Relaxed crystal structures

Ir3SeBr7 (P3m1), relaxed in r2SCAN+rVV10:
{"group": "P3m1", "cell": {"a": 7.37, "c": 5.869}, "sites": [["Ir", "3d", 0.1641, 0.8359, 0], ["Se", "1a", 0, 0, 0.2128], ["Br", "1b", "1/3", "2/3", 0.7516], ["Br", "3d", 0.4937, 0.5063, 0.2293], ["Br", "3d", 0.8403, 0.1597, 0.7624]]}

Nb3SeBr7 (P3m1), relaxed in r2SCAN+rVV10:
{"group": "P3m1", "cell": {"a": 7.137, "c": 6.431}, "sites": [["Nb", "3d", 0.1356, 0.8644, 0], ["Se", "1a", 0, 0, 0.2918], ["Br", "1b", "1/3", "2/3", 0.7792], ["Br", "3d", 0.5013, 0.4987, 0.2234], ["Br", "3d", 0.8308, 0.1692, 0.738]]}

WSeBr3 (C2/m), relaxed in r2SCAN+rVV10:
{"group": "C2/m", "cell": {"a": 12.762, "b": 7.042, "c": 8.395, "beta": 134.7}, "sites": [["W", "4g", 0, 0.2004, 0], ["Se", "4i", 0.2128, 0, 0.261], ["Br", "4i", 0.19, 0.5, 0.2335], ["Br", "8j", 0.9601, 0.2486, 0.2425]]}

MoSeBr3 (C2/m), relaxed in r2SCAN+rVV10:
{"group": "C2/m", "cell": {"a": 12.772, "b": 7.055, "c": 8.325, "beta": 135.29}, "sites": [["Mo", "4g", 0, 0.2007, 0], ["Se", "4i", 0.2127, 0, 0.2668], ["Br", "4i", 0.1943, 0.5, 0.2449], ["Br", "8j", 0.9565, 0.2477, 0.24]]}

Zr3Se2Br6 (P-3m1), relaxed in r2SCAN+rVV10:
{"group": "P-3m1", "cell": {"a": 7.462, "c": 6.349}, "sites": [["Zr", "3e", 0.5, 0, 0], ["Se", "2d", "1/3", "2/3", 0.2492], ["Br", "6i", 0.1653, 0.8347, 0.7476]]}

Zr3Se2Br6 (P-3m1), no spin, relaxed in r2SCAN+rVV10:
{"group": "P-3m1", "cell": {"a": 7.456, "c": 6.347}, "sites": [["Zr", "3e", 0.5, 0, 0], ["Se", "2d", "1/3", "2/3", 0.2493], ["Br", "6i", 0.1653, 0.8347, 0.7475]]}

WSe3Br6 (R-3), relaxed in r2SCAN+rVV10:
{"group": "R-3", "cell": {"a": 11.617, "c": 15.95}, "sites": [["W", "6c", 0, 0, 0.3177], ["Se", "18f", 0.0458, 0.1997, 0.0328], ["Br", "18f", 0.1943, 0.131, 0.2273], ["Br", "18f", 0.0749, 0.198, 0.4063]]}

WSe3Br6 (P-3), relaxed in r2SCAN+rVV10:
{"group": "P-3", "cell": {"a": 6.936, "c": 15.343}, "sites": [["W", "2d", "1/3", "2/3", 0.3176], ["Se", "6g", 0.3384, 0.0988, 0.0339], ["Br", "6g", 0.032, 0.6433, 0.2245], ["Br", "6g", 0.6348, 0.6873, 0.4084]]}

WSe3Br6 (P-1), relaxed in r2SCAN+rVV10:
{"group": "P-1", "cell": {"a": 6.512, "b": 6.427, "c": 17.01, "alpha": 77.53, "beta": 81.01, "gamma": 59.34}, "sites": [["W", "2i", 0.1558, 0.0763, 0.1748], ["Se", "2i", 0.1426, 0.7143, 0.4513], ["Se", "2i", 0.2343, 0.4446, 0.5739], ["Se", "2i", 0.3887, 0.8872, 0.4567], ["Br", "2i", 0.162, 0.9645, 0.7322], ["Br", "2i", 0.1521, 0.5684, 0.9079], ["Br", "2i", 0.1516, 0.3416, 0.2607], ["Br", "2i", 0.1561, 0.8097, 0.0907], ["Br", "2i", 0.4717, 0.1233, 0.0879], ["Br", "2i", 0.4591, 0.7123, 0.2549]]}
